Relaxed structures from a DFT study of these cases:
- the reaction Ni(NH3)* + NH3(g) → Ni(NH3)2* at the added Ni atom (originally bonded to 4 Cl) on NiCl2(10-14) with one added NiCl2 unit
- the reaction Ni(NH3)2* + 2 Cl* → NiCl2(NH3)2(g) at the added Ni atom (originally bonded to 4 Cl) on NiCl2(10-14) with one added NiCl2 unit
- the reaction Ni* + 2 Cl* → NiCl2(g) at the added Ni atom (originally bonded to 4 Cl) on NiCl2(10-14) with one added NiCl2 unit
- the reaction Ni* + 2 Cl* + 2 NH3(g) → NiCl2(NH3)2(g) at the added Ni atom (originally bonded to 4 Cl) on NiCl2(10-14) with one added NiCl2 unit
- the etch reaction NiCl2(s) + 2 NH3(g) → NiCl2(NH3)2(g) of bulk NiCl2 (R-3m)
- the added Ni atom (originally bonded to 4 Cl) carrying 1 NH3 on NiCl2(10-14) with one added NiCl2 unit
- the added Ni atom (originally bonded to 4 Cl) carrying 2 NH3 on NiCl2(10-14) with one added NiCl2 unit

They can include metastable forms and reference structures, such as a clean host or a free molecule. Learned potentials proposed many of the starting structures, and made any amorphous part.

A slab (Cl50H6N2Ni25, net moment 50 μB), relaxed in r2SCAN+rVV10 with the first 18 atoms held:
83
Lattice="12.4831 0 0 -4.6805 11.5724 0 0 0 30" pbc="T T F"
Cl 9.55 1.821 6
Cl 6.689 3.749 6
Cl 3.828 5.678 6
Cl 0.968 7.607 6
Cl -1.893 9.536 6
Cl 7.73 11.464 6
Cl 4.924 1.132 6.312
Cl 2.064 3.06 6.312
Cl -0.797 4.989 6.312
Cl 8.825 6.918 6.312
Cl 5.965 8.847 6.312
Cl 3.104 10.775 6.312
Ni 7.295 1.563 6.384
Ni 4.435 3.492 6.384
Ni 1.574 5.42 6.384
Ni -1.287 7.349 6.384
Ni 8.336 9.278 6.384
Ni 5.475 11.207 6.384
Ni 4.862 1.035 8.73
Cl 7.221 1.452 8.704
Cl -0.352 2.576 8.742
Ni 2.005 2.968 8.716
Cl 4.362 3.381 8.702
Cl 9.275 4.499 8.739
Ni -0.854 4.905 8.708
Cl 1.5 5.314 8.702
Cl 6.421 6.427 8.742
Ni 8.769 6.834 8.708
Cl -1.357 7.244 8.704
Ni 5.902 8.757 8.716
Cl 8.266 9.169 8.702
Ni 3.038 10.682 8.73
Cl 5.401 11.096 8.701
Cl 2.514 0.642 8.76
Cl 3.554 8.358 8.761
Cl 0.694 10.285 8.776
Cl 0.086 0.19 11.139
Cl 4.814 0.986 11.12
Ni -0.396 2.512 11.125
Cl 1.946 2.91 11.103
Ni 9.232 4.434 11.114
Cl -0.914 4.831 11.102
Cl 4.046 5.937 11.14
Ni 6.379 6.361 11.125
Cl 8.722 6.751 11.101
Cl 5.869 8.681 11.104
Cl 3.012 10.619 11.121
Ni 2.464 0.579 11.161
Cl 9.72 2.101 11.159
Cl 6.886 4.013 11.159
Cl 1.183 7.888 11.228
Ni 3.515 8.287 11.161
Cl -1.713 9.84 11.228
Ni 0.645 10.213 11.19
Ni 0.007 0.048 13.443
Ni 3.944 5.811 13.445
Ni 9.64 1.953 13.462
Ni 6.778 3.883 13.462
Cl 0.6 10.149 13.547
Cl 2.336 0.535 13.567
Cl -0.492 2.426 13.565
Cl 9.168 4.339 13.587
Cl 1.685 5.48 13.647
Cl 6.335 6.241 13.565
Cl -1.242 7.416 13.554
Cl 3.522 8.152 13.567
Cl 8.35 9.401 13.642
Ni 1.144 7.79 13.663
Ni -1.79 9.767 13.662
Cl 7.395 1.712 13.866
Cl 4.543 3.628 13.862
Cl 5.56 11.357 13.86
H 8.766 7.794 15.424
H -1.474 4.776 15.544
H 0.079 5.276 15.487
H 8.864 6.18 15.658
Ni -1.254 7.397 15.878
N -0.799 5.386 15.997
N 9.192 7.075 16.012
Cl 1.046 7.82 16.012
Cl -1.727 9.688 16.011
H -0.633 5.028 16.932
H 8.803 7.205 16.94

A slab (Cl50H6N2Ni25, net moment 50 μB), relaxed in r2SCAN+rVV10 with the first 18 atoms held:
83
Lattice="12.4831 0 0 -4.6805 11.5724 0 0 0 30" pbc="T T F"
Cl 9.55 1.821 6
Cl 6.689 3.749 6
Cl 3.828 5.678 6
Cl 0.968 7.607 6
Cl -1.893 9.536 6
Cl 7.73 11.464 6
Cl 4.924 1.132 6.312
Cl 2.064 3.06 6.312
Cl -0.797 4.989 6.312
Cl 8.825 6.918 6.312
Cl 5.965 8.847 6.312
Cl 3.104 10.775 6.312
Ni 7.295 1.563 6.384
Ni 4.435 3.492 6.384
Ni 1.574 5.42 6.384
Ni -1.287 7.349 6.384
Ni 8.336 9.278 6.384
Ni 5.475 11.207 6.384
Ni 4.867 1.061 8.711
Cl 7.223 1.47 8.696
Ni 1.998 2.982 8.728
Cl 4.36 3.397 8.705
Ni -0.859 4.899 8.747
Cl 1.503 5.317 8.708
Ni 8.769 6.815 8.733
Cl -1.352 7.237 8.703
Cl 3.557 8.347 8.737
Ni 5.917 8.754 8.701
Cl 8.274 9.165 8.695
Cl 0.686 10.293 8.745
Ni 3.045 10.695 8.691
Cl 5.403 11.103 8.694
Cl 2.517 0.651 8.753
Cl -0.353 2.577 8.788
Cl 9.282 4.491 8.815
Cl 6.414 6.424 8.791
Cl 0.138 0.148 11.15
Ni 2.482 0.595 11.132
Cl 4.824 0.997 11.103
Cl 1.961 2.91 11.121
Cl 8.762 6.781 11.113
Ni 3.548 8.329 11.091
Cl 5.891 8.74 11.07
Ni 0.661 10.25 11.121
Cl 2.995 10.668 11.051
Ni -0.408 2.501 11.191
Ni 9.247 4.435 11.241
Cl -0.88 4.836 11.155
Ni 6.395 6.405 11.201
Cl 1.17 7.914 11.221
Cl -1.693 9.819 11.189
Cl 9.737 2.115 11.319
Cl 6.875 4.073 11.287
Cl 4.053 6.03 11.409
Cl 3.484 8.518 13.449
Ni 0.08 0.052 13.452
Ni 1.096 7.884 13.542
Ni -1.748 9.746 13.502
Cl 2.436 0.509 13.562
Cl -0.401 2.332 13.583
Ni 6.871 4.048 13.619
Cl 6.52 6.484 13.567
Cl 0.603 10.222 13.573
Cl 5.573 11.158 13.585
Cl 9.216 4.388 13.655
Cl 7.323 1.777 13.828
Ni 9.662 1.996 13.834
Cl -1.149 7.58 13.922
Ni 4.168 6.231 13.99
Cl 8.479 9.464 13.956
Cl 1.848 5.874 14.206
Cl 4.708 3.987 14.326
Ni 4.841 9.492 15.195
H 2.655 10.859 15.173
N 3.365 10.674 15.878
H 8.442 0.02 16.123
Cl 9.894 1.799 16.11
Cl 4.564 7.373 16.122
H 7.173 9.863 16.169
N 6.244 10.123 16.494
H 6.195 11.146 16.549
H 2.891 10.296 16.692
H 6.129 9.735 17.425

A slab (Cl50H6N2Ni25, net moment 50 μB), relaxed in r2SCAN+rVV10 with the first 18 atoms held:
83
Lattice="12.4831 0 0 -4.6805 11.5724 0 0 0 30" pbc="T T F"
Cl 9.55 1.821 6
Cl 6.689 3.749 6
Cl 3.828 5.678 6
Cl 0.968 7.607 6
Cl -1.893 9.536 6
Cl 7.73 11.464 6
Cl 4.924 1.132 6.312
Cl 2.064 3.06 6.312
Cl -0.797 4.989 6.312
Cl 8.825 6.918 6.312
Cl 5.965 8.847 6.312
Cl 3.104 10.775 6.312
Ni 7.295 1.563 6.384
Ni 4.435 3.492 6.384
Ni 1.574 5.42 6.384
Ni -1.287 7.349 6.384
Ni 8.336 9.278 6.384
Ni 5.475 11.207 6.384
Ni 4.865 1.044 8.721
Cl 7.222 1.459 8.703
Ni 1.998 2.968 8.723
Cl 4.361 3.382 8.7
Cl 9.279 4.493 8.747
Ni -0.854 4.896 8.722
Cl 1.506 5.311 8.702
Cl 6.408 6.436 8.746
Ni 8.767 6.826 8.709
Cl -1.357 7.239 8.7
Ni 5.906 8.768 8.717
Cl 8.264 9.169 8.7
Ni 3.047 10.694 8.722
Cl 5.404 11.105 8.703
Cl 2.517 0.64 8.761
Cl -0.349 2.571 8.772
Cl 3.556 8.362 8.763
Cl 0.696 10.288 8.762
Cl 4.824 0.976 11.115
Cl 1.972 2.906 11.108
Cl 6.848 4.04 11.128
Ni 9.236 4.419 11.128
Cl -0.895 4.844 11.109
Ni 6.373 6.376 11.124
Cl 8.717 6.766 11.089
Ni 3.513 8.306 11.148
Cl 5.863 8.698 11.112
Cl 3.001 10.627 11.114
Cl 0.125 0.162 11.186
Ni 2.47 0.579 11.153
Ni -0.398 2.505 11.18
Cl 4.013 5.96 11.187
Cl 1.153 7.884 11.185
Cl -1.701 9.804 11.185
Ni 0.654 10.226 11.151
Cl 9.745 2.108 11.277
Ni 6.802 3.934 13.423
Ni 0.048 0.085 13.508
Cl 9.14 4.433 13.491
Ni 3.939 5.88 13.499
Ni 1.092 7.793 13.505
Ni -1.774 9.718 13.501
Cl 2.436 0.492 13.567
Cl -0.365 2.446 13.556
Cl 6.319 6.305 13.567
Cl 3.458 8.228 13.565
Cl 0.6 10.137 13.571
Cl 7.363 1.756 13.805
Ni 9.719 2.074 13.786
Cl 4.559 3.698 13.942
Cl 1.693 5.612 13.898
Cl -1.166 7.52 13.922
Cl 8.467 9.45 13.911
Cl 5.624 11.382 13.887
H 8.182 6.042 15.667
H 9.777 5.843 15.866
Cl 9.892 2.436 16.109
H 6.815 2.478 16.131
N 8.884 5.756 16.345
H 6.097 3.912 16.457
N 6.787 3.249 16.799
H 8.869 6.432 17.104
Ni 8.638 3.947 17.223
H 6.425 2.896 17.681
Cl 8.398 4.599 19.276

A slab (Cl50H6N2Ni25, net moment 50 μB), relaxed in r2SCAN+rVV10 with the first 18 atoms held:
83
Lattice="12.4831 0 0 -4.6805 11.5724 0 0 0 30" pbc="T T F"
Cl 9.55 1.821 6
Cl 6.689 3.749 6
Cl 3.828 5.678 6
Cl 0.968 7.607 6
Cl -1.893 9.536 6
Cl 7.73 11.464 6
Cl 4.924 1.132 6.312
Cl 2.064 3.06 6.312
Cl -0.797 4.989 6.312
Cl 8.825 6.918 6.312
Cl 5.965 8.847 6.312
Cl 3.104 10.775 6.312
Ni 7.295 1.563 6.384
Ni 4.435 3.492 6.384
Ni 1.574 5.42 6.384
Ni -1.287 7.349 6.384
Ni 8.336 9.278 6.384
Ni 5.475 11.207 6.384
Ni 4.862 1.035 8.731
Cl 7.22 1.452 8.702
Cl -0.352 2.576 8.742
Ni 2.005 2.969 8.716
Cl 4.362 3.382 8.7
Cl 9.276 4.502 8.741
Ni -0.853 4.906 8.709
Cl 1.5 5.313 8.701
Cl 6.422 6.427 8.743
Ni 8.769 6.835 8.709
Cl -1.359 7.243 8.704
Ni 5.901 8.759 8.715
Cl 8.265 9.17 8.702
Ni 3.038 10.681 8.732
Cl 5.401 11.099 8.701
Cl 2.514 0.643 8.762
Cl 3.554 8.357 8.763
Cl 0.694 10.286 8.779
Cl 0.087 0.19 11.141
Cl 4.815 0.989 11.122
Ni -0.395 2.512 11.126
Cl 1.946 2.912 11.104
Ni 9.232 4.437 11.115
Cl -0.913 4.832 11.103
Cl 4.045 5.938 11.141
Ni 6.378 6.362 11.126
Cl 8.723 6.752 11.103
Cl 5.871 8.682 11.103
Cl 3.013 10.621 11.123
Ni 2.465 0.581 11.163
Cl 9.721 2.104 11.157
Cl 6.887 4.014 11.157
Cl 1.186 7.888 11.235
Ni 3.515 8.29 11.164
Cl -1.714 9.843 11.234
Ni 0.645 10.214 11.193
Ni 0.007 0.049 13.447
Ni 3.945 5.812 13.447
Ni 9.641 1.952 13.461
Ni 6.777 3.884 13.461
Cl 0.604 10.152 13.549
Cl 2.334 0.54 13.569
Cl -0.494 2.425 13.566
Cl 9.168 4.342 13.584
Cl 6.336 6.239 13.567
Cl -1.238 7.418 13.558
Cl 3.527 8.155 13.569
Cl 1.689 5.481 13.661
Ni 1.148 7.791 13.669
Cl 8.349 9.406 13.658
Ni -1.789 9.772 13.668
Cl 7.397 1.713 13.864
Cl 4.542 3.625 13.856
Cl 5.559 11.355 13.853
H -1.422 4.814 15.436
H 8.899 6.278 15.423
H 0.13 5.293 15.593
H 8.758 7.895 15.602
Ni -1.248 7.407 15.883
N -0.802 5.391 15.998
N 9.199 7.064 15.996
Cl 1.053 7.829 16.017
Cl -1.718 9.698 16.016
H -0.762 4.986 16.928
H 8.809 6.935 16.924

A slab (Cl50H6N2Ni25, net moment 50 μB), relaxed in r2SCAN+rVV10 with the first 18 atoms held:
83
Lattice="12.4831 0 0 -4.6805 11.5724 0 0 0 30" pbc="T T F"
Cl 9.55 1.821 6
Cl 6.689 3.749 6
Cl 3.828 5.678 6
Cl 0.968 7.607 6
Cl -1.893 9.536 6
Cl 7.73 11.464 6
Cl 4.924 1.132 6.312
Cl 2.064 3.06 6.312
Cl -0.797 4.989 6.312
Cl 8.825 6.918 6.312
Cl 5.965 8.847 6.312
Cl 3.104 10.775 6.312
Ni 7.295 1.563 6.384
Ni 4.435 3.492 6.384
Ni 1.574 5.42 6.384
Ni -1.287 7.349 6.384
Ni 8.336 9.278 6.384
Ni 5.475 11.207 6.384
Ni 4.853 1.04 8.717
Cl 7.221 1.455 8.699
Ni 1.997 2.962 8.732
Cl 4.357 3.384 8.701
Ni -0.851 4.9 8.735
Cl 1.5 5.309 8.703
Cl 6.423 6.438 8.738
Ni 8.777 6.835 8.719
Cl -1.355 7.243 8.706
Cl 3.563 8.356 8.731
Ni 5.914 8.771 8.708
Cl 8.272 9.175 8.703
Cl 0.68 10.285 8.742
Ni 3.038 10.687 8.7
Cl 5.405 11.105 8.699
Cl 2.508 0.64 8.784
Cl -0.353 2.573 8.796
Cl 9.286 4.499 8.769
Cl 4.829 0.989 11.097
Cl 1.958 2.921 11.123
Cl 6.863 4.043 11.121
Cl -0.903 4.843 11.142
Ni 6.38 6.389 11.112
Cl 8.722 6.768 11.112
Cl 1.175 7.867 11.144
Ni 3.515 8.303 11.106
Cl 5.866 8.702 11.098
Ni 0.631 10.215 11.127
Cl 3.011 10.617 11.069
Cl 0.124 0.179 11.227
Ni 2.481 0.572 11.205
Ni -0.387 2.51 11.207
Ni 9.241 4.435 11.157
Cl 4.022 5.96 11.155
Cl 9.748 2.106 11.264
Cl -1.695 9.841 11.32
Ni 6.782 3.983 13.414
Ni 0.082 0.076 13.547
Cl 7.248 1.638 13.542
Ni 3.941 5.891 13.463
Cl 6.308 6.305 13.546
Ni 1.081 7.78 13.456
Cl 3.483 8.223 13.546
Cl 0.743 10.16 13.477
Cl 2.437 0.62 13.594
Cl -0.457 2.426 13.64
Cl 9.089 4.353 13.569
Ni 9.676 1.997 13.678
Cl 5.577 11.315 13.778
Cl 4.555 3.681 13.851
Cl 1.721 5.595 13.877
Cl -1.115 7.526 13.884
Ni -1.651 9.821 13.934
Cl 8.5 9.53 14.053
H 3.25 10.471 15.064
H 4.812 1.92 15.451
Ni 7.223 1.21 15.802
N 2.769 10.796 15.903
H 1.879 10.302 15.955
H 4.763 0.394 16.057
N 5.258 1.305 16.133
Cl 9.252 2.064 16.089
Cl -1.107 10.152 16.153
H 3.345 10.511 16.69
H 5.001 1.67 17.047
